Relaxed surfaces of MnPb2O4 (P42/mbc)

Miller indices refer to the conventional cell with roughly a = 8.6 Å, c = 6.0 Å. A slab's termination, or an adsorbate's site, needn't be the most stable one. Unless it was free, the lattice is the bulk crystal's, which may come from another functional.

A (110) slab with H added as an adsorbate (1 H, 8 Mn, 32 O and 16 Pb atoms, net moment 1 μB), relaxed in r2SCAN with the first 20 atoms held:
57
Lattice="5.886 0 0 0 12.1066 0 0 0 26.3117" pbc="T T F"
Pb 2.934 7.575 6.274
Pb 5.877 10.567 6.263
O 1.464 9.074 6.764
O 4.405 9.073 6.764
Pb 2.936 0.55 7.577
Pb 5.875 5.531 7.58
O 2.935 2.947 7.91
O 5.877 3.116 7.91
O 2.935 7.78 8.562
O 5.877 10.378 8.554
Mn 1.465 9.079 8.703
Mn 4.405 9.08 8.703
O 5.878 7.852 8.754
O 2.934 10.303 8.751
O 1.501 1.13 9.082
O 4.37 1.131 9.083
Mn 1.462 3.032 9.102
Mn 4.408 3.033 9.102
O 1.426 4.934 9.075
O 4.44 4.934 9.077
Pb 5.878 0.046 10.168
Pb 2.935 5.994 10.178
O 5.869 2.859 10.406
O 2.936 3.206 10.407
O 1.464 9.078 10.549
O 4.408 9.089 10.558
Pb 5.881 7.8 11.549
Pb 2.926 10.29 11.667
Pb 3.04 1.82 12.216
Pb 0.068 4.231 12.193
O 1.466 2.937 13.231
O 4.385 3.177 13.338
O 2.902 8.835 13.406
O 0.056 9.142 13.4
Pb 0.011 0.013 13.673
Pb 2.987 5.855 13.706
O 4.551 7.077 14.607
O 4.351 10.898 14.579
Mn 4.443 9.012 14.654
Mn 1.462 9.123 14.721
O 1.51 10.957 14.758
O 3.002 1.774 15.07
Mn 1.509 2.952 15.143
Mn 4.449 3.007 15.223
O 0.06 4.223 15.155
O 1.646 7.053 15.15
O 5.704 1.536 15.354
O 3.195 4.454 15.479
H 2.328 7.393 15.778
O 5.87 8.982 15.86
O 2.977 9.087 15.884
Pb 3.066 11.641 16.159
Pb 5.678 6.294 16.27
O 1.513 2.862 17.112
O 4.467 2.955 17.158
Pb 0.013 1.397 17.605
Pb 2.921 4.343 17.734

A (110) slab with H added as an adsorbate (1 H, 8 Mn, 32 O and 16 Pb atoms, net moment 1 μB), relaxed in r2SCAN with the first 20 atoms held:
57
Lattice="5.886 0 0 0 12.1066 0 0 0 26.3117" pbc="T T F"
Pb 2.934 7.575 6.274
Pb 5.877 10.567 6.263
O 1.464 9.074 6.764
O 4.405 9.073 6.764
Pb 2.936 0.55 7.577
Pb 5.875 5.531 7.58
O 2.935 2.947 7.91
O 5.877 3.116 7.91
O 2.935 7.78 8.562
O 5.877 10.378 8.554
Mn 1.465 9.079 8.703
Mn 4.405 9.08 8.703
O 5.878 7.852 8.754
O 2.934 10.303 8.751
O 1.501 1.13 9.082
O 4.37 1.131 9.083
Mn 1.462 3.032 9.102
Mn 4.408 3.033 9.102
O 1.426 4.934 9.075
O 4.44 4.934 9.077
Pb 5.878 0.074 10.18
Pb 2.934 5.992 10.187
O 5.871 2.862 10.402
O 2.939 3.213 10.398
O 1.466 9.09 10.557
O 4.405 9.093 10.561
Pb 2.932 10.422 11.482
Pb 5.882 7.927 11.721
Pb 5.885 4.317 12.147
Pb 2.977 1.875 12.229
O 1.467 3.102 13.19
O 4.399 3.167 13.295
O 2.919 9.114 13.446
O 0.016 9.402 13.449
Pb 0.015 0.135 13.704
Pb 2.931 6.173 13.734
O 4.49 7.358 14.686
Mn 1.524 9.229 14.73
Mn 4.353 9.235 14.684
O 1.42 7.341 14.804
O 4.366 11.116 14.752
O 1.455 11.129 14.908
O 0.011 4.385 15.028
O 2.955 1.933 15.071
Mn 1.479 3.147 15.091
Mn 4.42 3.162 15.169
O 5.68 1.71 15.367
O 3.159 4.625 15.381
O 2.96 9.28 15.903
O 5.865 9.192 16.002
Pb 5.823 6.417 16.145
Pb 2.997 11.955 16.209
H 5.882 10.07 16.403
O 1.475 3.167 17.065
O 4.431 3.181 17.105
Pb 0.013 1.694 17.619
Pb 2.932 4.642 17.634

A (110) slab (8 Mn, 32 O and 16 Pb atoms), relaxed in r2SCAN with the first 20 atoms held:
56
Lattice="5.886 0 0 0 12.1066 0 0 0 26.3117" pbc="T T F"
Pb 2.934 7.575 6.274
Pb 5.877 10.567 6.263
O 1.464 9.074 6.764
O 4.405 9.073 6.764
Pb 2.936 0.55 7.577
Pb 5.875 5.531 7.58
O 2.935 2.947 7.91
O 5.877 3.116 7.91
O 2.935 7.78 8.562
O 5.877 10.378 8.554
Mn 1.465 9.079 8.703
Mn 4.405 9.08 8.703
O 5.878 7.852 8.754
O 2.934 10.303 8.751
O 1.501 1.13 9.082
O 4.37 1.131 9.083
Mn 1.462 3.032 9.102
Mn 4.408 3.033 9.102
O 1.426 4.934 9.075
O 4.44 4.934 9.077
Pb 5.878 0.046 10.163
Pb 2.933 6.006 10.171
O 5.878 2.867 10.406
O 2.935 3.205 10.406
O 1.465 9.082 10.556
O 4.406 9.086 10.556
Pb 5.877 7.862 11.642
Pb 2.934 10.33 11.617
Pb 2.94 1.81 12.196
Pb 5.884 4.279 12.182
O 1.47 3.053 13.261
O 4.412 3.053 13.261
O 2.94 8.943 13.411
O 5.884 9.281 13.41
Pb 5.884 12.089 13.648
Pb 2.94 6.126 13.655
O 1.434 7.21 14.739
O 4.451 7.209 14.734
Mn 1.47 9.112 14.714
Mn 4.411 9.112 14.713
O 1.503 11.013 14.741
O 4.373 11.013 14.734
O 2.941 1.828 15.065
Mn 1.468 3.055 15.115
Mn 4.413 3.054 15.114
O 5.884 4.279 15.066
O 5.884 1.755 15.26
O 2.941 4.352 15.26
O 5.882 9.027 15.907
O 2.941 9.196 15.906
Pb 5.883 6.627 16.24
Pb 2.942 11.604 16.238
O 1.468 3.055 17.054
O 4.412 3.052 17.054
Pb 5.885 1.558 17.55
Pb 2.942 4.549 17.55
